Relaxed surfaces of La3Ni3Sn4 (I-43d)

Miller indices refer to the conventional cell with roughly a = 9.9 Å. A slab's termination, or an adsorbate's site, needn't be the most stable one. Unless it was free, the lattice is the bulk crystal's, which may come from another functional.

A (110) slab with C added as an adsorbate (1 C, 12 La, 12 Ni and 16 Sn atoms), relaxed in RPBE with the first 21 atoms held:
41
Lattice="8.5939 0 0 -2.8646 8.1024 0 0 0 29.6738" pbc="T T F"
Sn 3.097 7.994 7.047
La 5.19 5.433 7.487
Ni 5 2.273 7.668
Sn 2.667 3.405 7.73
Ni 2.126 5.863 8.239
La -0.521 2.14 8.391
Sn -0.429 5.516 8.869
La 3.518 0.5 9.307
Ni -2.232 7.6 9.382
Sn 3.83 7.25 9.972
Sn 5.244 3.294 10.105
Ni -0.787 3.557 10.855
La 2.05 4.639 10.973
Sn 0.933 1.484 11.237
Ni 3.512 2.115 11.833
La 6.417 6.149 11.78
Ni 3.461 6.67 12.634
Sn 0.911 7.541 12.614
La 6.361 1.578 12.697
Sn -0.224 4.139 13.582
Sn 4.073 4.139 13.592
La 2.062 1.592 14.492
Ni -0.846 6.64 14.494
Sn 5.211 7.543 14.559
Ni 7.815 2.101 15.342
La 2.094 6.139 15.355
Sn 5.209 1.447 15.985
Ni 3.533 3.572 16.247
La 6.335 4.588 16.181
Sn 0.977 3.355 17.101
Sn -0.528 7.191 17.248
La 7.779 0.593 17.893
Ni 2.152 7.667 17.913
Sn 3.834 5.586 18.16
La 3.758 2.261 18.901
Ni 6.358 5.9 18.923
C 0.768 7.854 19.14
Ni 0.708 2.374 19.533
Sn 6.963 3.489 19.498
La 0.93 5.494 19.849
Sn -1.28 8.021 20.177

A (110) slab with C added as an adsorbate (1 C, 12 La, 12 Ni and 16 Sn atoms), relaxed in RPBE with the first 21 atoms held:
41
Lattice="8.5939 0 0 -2.8646 8.1024 0 0 0 29.6738" pbc="T T F"
Sn 3.097 7.994 7.047
La 5.19 5.433 7.487
Ni 5 2.273 7.668
Sn 2.667 3.405 7.73
Ni 2.126 5.863 8.239
La -0.521 2.14 8.391
Sn -0.429 5.516 8.869
La 3.518 0.5 9.307
Ni -2.232 7.6 9.382
Sn 3.83 7.25 9.972
Sn 5.244 3.294 10.105
Ni -0.787 3.557 10.855
La 2.05 4.639 10.973
Sn 0.933 1.484 11.237
Ni 3.512 2.115 11.833
La 6.417 6.149 11.78
Ni 3.461 6.67 12.634
Sn 0.911 7.541 12.614
La 6.361 1.578 12.697
Sn -0.224 4.139 13.582
Sn 4.073 4.139 13.592
La 2.052 1.601 14.498
Ni -0.826 6.645 14.479
Sn 5.186 7.563 14.612
Ni 7.79 2.129 15.376
La 2.121 6.131 15.42
Sn 5.207 1.604 15.883
La 6.296 4.669 16.107
Ni 3.422 3.618 16.323
Sn 0.855 3.266 17.138
Sn -0.639 7.258 17.12
Ni 1.708 7.957 17.634
La 7.648 0.387 17.975
Sn 4.057 5.275 18.474
C 2.752 7.01 18.736
La 3.642 2.095 18.862
Ni -2.047 5.909 18.887
Sn 7.05 3.459 19.351
Ni 0.705 2.191 19.553
La 1.017 5.62 19.733
Sn -1.297 7.967 20.225

A (110) slab with C added as an adsorbate (1 C, 12 La, 12 Ni and 16 Sn atoms), relaxed in RPBE with the first 21 atoms held:
41
Lattice="8.5939 0 0 -2.8646 8.1024 0 0 0 29.6738" pbc="T T F"
Sn 3.097 7.994 7.047
La 5.19 5.433 7.487
Ni 5 2.273 7.668
Sn 2.667 3.405 7.73
Ni 2.126 5.863 8.239
La -0.521 2.14 8.391
Sn -0.429 5.516 8.869
La 3.518 0.5 9.307
Ni -2.232 7.6 9.382
Sn 3.83 7.25 9.972
Sn 5.244 3.294 10.105
Ni -0.787 3.557 10.855
La 2.05 4.639 10.973
Sn 0.933 1.484 11.237
Ni 3.512 2.115 11.833
La 6.417 6.149 11.78
Ni 3.461 6.67 12.634
Sn 0.911 7.541 12.614
La 6.361 1.578 12.697
Sn -0.224 4.139 13.582
Sn 4.073 4.139 13.592
La 2.113 1.591 14.503
Sn 5.264 7.57 14.481
Ni -0.779 6.717 14.636
Ni 7.775 2.089 15.231
La 2.197 6.208 15.382
Sn 5.214 1.601 16.14
La 6.33 4.734 16.229
Ni 3.439 3.64 16.255
Sn 0.865 3.366 17.001
Sn -0.248 7.277 17.264
La 7.996 0.399 17.714
Ni 2.176 7.766 18.166
Sn 3.767 5.583 18.372
C 5.75 1.427 18.458
La 3.54 2.344 18.995
Ni 6.405 5.7 18.957
Ni 0.702 2.167 19.449
Sn 6.883 3.115 19.426
La 0.763 5.281 19.702
Sn -1.216 7.875 20.129

A (110) slab with O added as an adsorbate (12 La, 12 Ni, 1 O and 16 Sn atoms), relaxed in RPBE with the first 21 atoms held:
41
Lattice="8.5939 0 0 -2.8646 8.1024 0 0 0 29.6738" pbc="T T F"
Sn 3.097 7.994 7.047
La 5.19 5.433 7.487
Ni 5 2.273 7.668
Sn 2.667 3.405 7.73
Ni 2.126 5.863 8.239
La -0.521 2.14 8.391
Sn -0.429 5.516 8.869
La 3.518 0.5 9.307
Ni -2.232 7.6 9.382
Sn 3.83 7.25 9.972
Sn 5.244 3.294 10.105
Ni -0.787 3.557 10.855
La 2.05 4.639 10.973
Sn 0.933 1.484 11.237
Ni 3.512 2.115 11.833
La 6.417 6.149 11.78
Ni 3.461 6.67 12.634
Sn 0.911 7.541 12.614
La 6.361 1.578 12.697
Sn -0.224 4.139 13.582
Sn 4.073 4.139 13.592
La 2.068 1.587 14.468
Ni -0.808 6.683 14.573
Sn 5.21 7.541 14.575
Ni 7.797 2.122 15.342
La 2.122 6.151 15.371
Sn 5.185 1.492 16.059
La 6.352 4.62 16.179
Ni 3.521 3.608 16.314
Sn 0.934 3.301 17.047
Sn -0.406 7.209 17.23
La 7.844 0.521 17.849
Ni 2.123 7.499 17.819
Sn 3.955 5.577 18.157
Ni 6.457 5.862 18.883
La 3.667 2.378 19.01
Sn 7.025 3.438 19.422
Ni 0.655 2.14 19.453
La 1.094 5.367 19.814
O 3.079 4.374 19.923
Sn -1.165 7.938 20.12

A (110) slab with O added as an adsorbate (12 La, 12 Ni, 1 O and 16 Sn atoms), relaxed in RPBE with the first 21 atoms held:
41
Lattice="8.5939 0 0 -2.8646 8.1024 0 0 0 29.6738" pbc="T T F"
Sn 3.097 7.994 7.047
La 5.19 5.433 7.487
Ni 5 2.273 7.668
Sn 2.667 3.405 7.73
Ni 2.126 5.863 8.239
La -0.521 2.14 8.391
Sn -0.429 5.516 8.869
La 3.518 0.5 9.307
Ni -2.232 7.6 9.382
Sn 3.83 7.25 9.972
Sn 5.244 3.294 10.105
Ni -0.787 3.557 10.855
La 2.05 4.639 10.973
Sn 0.933 1.484 11.237
Ni 3.512 2.115 11.833
La 6.417 6.149 11.78
Ni 3.461 6.67 12.634
Sn 0.911 7.541 12.614
La 6.361 1.578 12.697
Sn -0.224 4.139 13.582
Sn 4.073 4.139 13.592
La 2.059 1.586 14.471
Ni -0.869 6.669 14.564
Sn 5.176 7.549 14.698
La 2.018 6.112 15.328
Ni -0.732 2.142 15.411
Sn 5.238 1.49 15.894
La 6.401 4.581 16.166
Ni 3.549 3.582 16.274
Sn 1.053 3.204 17.156
Sn -0.484 7.221 17.345
Ni 2.094 7.607 17.636
Sn 3.912 5.62 17.997
La 7.49 0.75 18.383
La 3.875 2.188 18.912
Ni 6.28 6.247 18.946
Sn -0.891 4.254 19.439
Ni 0.907 2.507 19.646
O 5.408 0.573 19.66
La 1.617 6.673 20.139
Sn 1.564 0.123 20.278

A (110) slab (12 La, 12 Ni and 16 Sn atoms), relaxed in RPBE with the first 21 atoms held:
40
Lattice="8.5939 0 0 -2.8646 8.1024 0 0 0 29.6738" pbc="T T F"
Sn 3.097 7.994 7.047
La 5.19 5.433 7.487
Ni 5 2.273 7.668
Sn 2.667 3.405 7.73
Ni 2.126 5.863 8.239
La -0.521 2.14 8.391
Sn -0.429 5.516 8.869
La 3.518 0.5 9.307
Ni -2.232 7.6 9.382
Sn 3.83 7.25 9.972
Sn 5.244 3.294 10.105
Ni -0.787 3.557 10.855
La 2.05 4.639 10.973
Sn 0.933 1.484 11.237
Ni 3.512 2.115 11.833
La 6.417 6.149 11.78
Ni 3.461 6.67 12.634
Sn 0.911 7.541 12.614
La 6.361 1.578 12.697
Sn -0.224 4.139 13.582
Sn 4.073 4.139 13.592
La 2.062 1.579 14.474
Ni -0.835 6.669 14.549
Sn 5.207 7.539 14.557
Ni 7.804 2.113 15.341
La 2.125 6.146 15.393
Sn 5.225 1.479 15.943
La 6.337 4.635 16.197
Ni 3.499 3.552 16.319
Sn 0.936 3.285 17.066
Sn -0.461 7.238 17.2
Ni 2.069 7.588 17.797
La 7.818 0.471 17.851
Sn 3.859 5.498 18.318
La 3.765 2.131 18.789
Ni 6.422 5.844 18.933
Sn 6.965 3.383 19.43
Ni 0.706 2.26 19.502
La 0.887 5.419 19.694
Sn -1.206 7.979 20.122
